Relaxed structures from a DFT study of Te on Rh's site in Rh (Fm-3m)

They can include metastable forms and reference structures, such as a clean host or a free molecule. Learned potentials proposed many of the starting structures, and made any amorphous part.

A periodic cell (Rh215Te), relaxed in r2SCAN:
216
Lattice="0 11.4064 11.4064 11.4064 0 11.4064 11.4064 11.4064 0" pbc="T T T"
Te 0 0 0
Rh 1.932 1.932 0
Rh 3.819 3.819 0
Rh 5.703 5.703 0
Rh 7.588 7.588 0
Rh 9.474 9.474 0
Rh 1.932 0 1.932
Rh 0 1.932 1.932
Rh 3.809 1.907 1.907
Rh 1.907 3.809 1.907
Rh 5.706 3.803 1.903
Rh 3.803 5.706 1.903
Rh 7.604 5.7 1.903
Rh 5.7 7.604 1.903
Rh 9.499 7.597 1.907
Rh 7.597 9.499 1.907
Rh 11.406 9.474 1.932
Rh 9.474 11.406 1.932
Rh 3.819 0 3.819
Rh 1.907 1.907 3.809
Rh 5.706 1.903 3.803
Rh 0 3.819 3.819
Rh 3.803 3.803 3.803
Rh 7.604 3.802 3.802
Rh 1.903 5.706 3.803
Rh 5.703 5.703 3.803
Rh 9.503 5.7 3.803
Rh 3.802 7.604 3.802
Rh 7.603 7.603 3.803
Rh 11.406 7.588 3.819
Rh 5.7 9.503 3.803
Rh 9.499 9.499 3.809
Rh 7.588 11.406 3.819
Rh 11.406 11.406 3.808
Rh 5.703 0 5.703
Rh 3.803 1.903 5.706
Rh 7.604 1.903 5.7
Rh 1.903 3.803 5.706
Rh 5.703 3.803 5.703
Rh 9.503 3.803 5.7
Rh 0 5.703 5.703
Rh 3.803 5.703 5.703
Rh 7.603 5.703 5.703
Rh 11.406 5.703 5.703
Rh 1.903 7.604 5.7
Rh 5.703 7.603 5.703
Rh 9.503 7.604 5.706
Rh 13.31 7.604 5.706
Rh 3.803 9.503 5.7
Rh 7.604 9.503 5.706
Rh 11.406 9.505 5.704
Rh 15.209 9.503 5.706
Rh 5.703 11.406 5.703
Rh 9.505 11.406 5.704
Rh 13.308 11.406 5.704
Rh 7.604 13.31 5.706
Rh 11.406 13.308 5.704
Rh 9.503 15.209 5.706
Rh 7.588 0 7.588
Rh 5.7 1.903 7.604
Rh 9.499 1.907 7.597
Rh 3.802 3.802 7.604
Rh 7.603 3.803 7.603
Rh 11.406 3.819 7.588
Rh 1.903 5.7 7.604
Rh 5.703 5.703 7.603
Rh 9.503 5.706 7.604
Rh 13.31 5.706 7.604
Rh 0 7.588 7.588
Rh 3.803 7.603 7.603
Rh 7.604 7.604 7.604
Rh 11.406 7.606 7.606
Rh 15.209 7.604 7.604
Rh 1.907 9.499 7.597
Rh 5.706 9.503 7.604
Rh 9.506 9.506 7.605
Rh 13.307 9.506 7.605
Rh 17.107 9.503 7.604
Rh 3.819 11.406 7.588
Rh 7.606 11.406 7.606
Rh 11.406 11.406 7.606
Rh 15.207 11.406 7.606
Rh 5.706 13.31 7.604
Rh 9.506 13.307 7.605
Rh 13.307 13.307 7.605
Rh 7.604 15.209 7.604
Rh 11.406 15.207 7.606
Rh 9.503 17.107 7.604
Rh 9.474 0 9.474
Rh 7.597 1.907 9.499
Rh 11.406 1.932 9.474
Rh 5.7 3.803 9.503
Rh 9.499 3.809 9.499
Rh 3.803 5.7 9.503
Rh 7.604 5.706 9.503
Rh 11.406 5.704 9.505
Rh 15.209 5.706 9.503
Rh 1.907 7.597 9.499
Rh 5.706 7.604 9.503
Rh 9.506 7.605 9.506
Rh 13.307 7.605 9.506
Rh 17.107 7.604 9.503
Rh 0 9.474 9.474
Rh 3.809 9.499 9.499
Rh 7.605 9.506 9.506
Rh 11.406 9.506 9.506
Rh 15.208 9.506 9.506
Rh 1.932 11.406 9.474
Rh 5.704 11.406 9.505
Rh 9.506 11.406 9.506
Rh 13.307 11.406 9.506
Rh 17.109 11.406 9.505
Rh 7.605 13.307 9.506
Rh 11.406 13.307 9.506
Rh 15.208 13.307 9.506
Rh 5.706 15.209 9.503
Rh 9.506 15.208 9.506
Rh 13.307 15.208 9.506
Rh 7.604 17.107 9.503
Rh 11.406 17.109 9.505
Rh 9.474 1.932 11.406
Rh 7.588 3.819 11.406
Rh 11.406 3.808 11.406
Rh 5.703 5.703 11.406
Rh 9.505 5.704 11.406
Rh 13.308 5.704 11.406
Rh 3.819 7.588 11.406
Rh 7.606 7.606 11.406
Rh 11.406 7.606 11.406
Rh 15.207 7.606 11.406
Rh 1.932 9.474 11.406
Rh 5.704 9.505 11.406
Rh 9.506 9.506 11.406
Rh 13.307 9.506 11.406
Rh 17.109 9.505 11.406
Rh 3.808 11.406 11.406
Rh 7.606 11.406 11.406
Rh 11.406 11.406 11.406
Rh 15.207 11.406 11.406
Rh 19.004 11.406 11.406
Rh 5.704 13.308 11.406
Rh 9.506 13.307 11.406
Rh 13.307 13.307 11.406
Rh 17.109 13.308 11.406
Rh 7.606 15.207 11.406
Rh 11.406 15.207 11.406
Rh 15.207 15.207 11.406
Rh 9.505 17.109 11.406
Rh 13.308 17.109 11.406
Rh 11.406 19.004 11.406
Rh 7.604 5.706 13.31
Rh 11.406 5.704 13.308
Rh 5.706 7.604 13.31
Rh 9.506 7.605 13.307
Rh 13.307 7.605 13.307
Rh 7.605 9.506 13.307
Rh 11.406 9.506 13.307
Rh 15.208 9.506 13.307
Rh 5.704 11.406 13.308
Rh 9.506 11.406 13.307
Rh 13.307 11.406 13.307
Rh 17.109 11.406 13.308
Rh 7.605 13.307 13.307
Rh 11.406 13.307 13.307
Rh 15.208 13.307 13.307
Rh 19.003 13.313 13.313
Rh 9.506 15.208 13.307
Rh 13.307 15.208 13.307
Rh 17.107 15.209 13.31
Rh 20.906 15.216 13.313
Rh 11.406 17.109 13.308
Rh 15.209 17.107 13.31
Rh 13.313 19.003 13.313
Rh 15.216 20.906 13.313
Rh 9.503 5.706 15.209
Rh 7.604 7.604 15.209
Rh 11.406 7.606 15.207
Rh 5.706 9.503 15.209
Rh 9.506 9.506 15.208
Rh 13.307 9.506 15.208
Rh 7.606 11.406 15.207
Rh 11.406 11.406 15.207
Rh 15.207 11.406 15.207
Rh 9.506 13.307 15.208
Rh 13.307 13.307 15.208
Rh 17.107 13.31 15.209
Rh 20.906 13.313 15.216
Rh 11.406 15.207 15.207
Rh 15.209 15.209 15.209
Rh 19.01 15.21 15.21
Rh 13.31 17.107 15.209
Rh 17.11 17.11 15.21
Rh 15.21 19.01 15.21
Rh 13.313 20.906 15.216
Rh 9.503 7.604 17.107
Rh 7.604 9.503 17.107
Rh 11.406 9.505 17.109
Rh 9.505 11.406 17.109
Rh 13.308 11.406 17.109
Rh 11.406 13.308 17.109
Rh 15.209 13.31 17.107
Rh 13.31 15.209 17.107
Rh 17.11 15.21 17.11
Rh 15.21 17.11 17.11
Rh 19.009 17.11 17.11
Rh 17.11 19.009 17.11
Rh 11.406 11.406 19.004
Rh 13.313 13.313 19.003
Rh 15.21 15.21 19.01
Rh 17.11 17.11 19.009
Rh 19.01 19.01 19.01
Rh 20.906 20.906 19.003
Rh 15.216 13.313 20.906
Rh 13.313 15.216 20.906
Rh 20.906 19.003 20.906
Rh 19.003 20.906 20.906
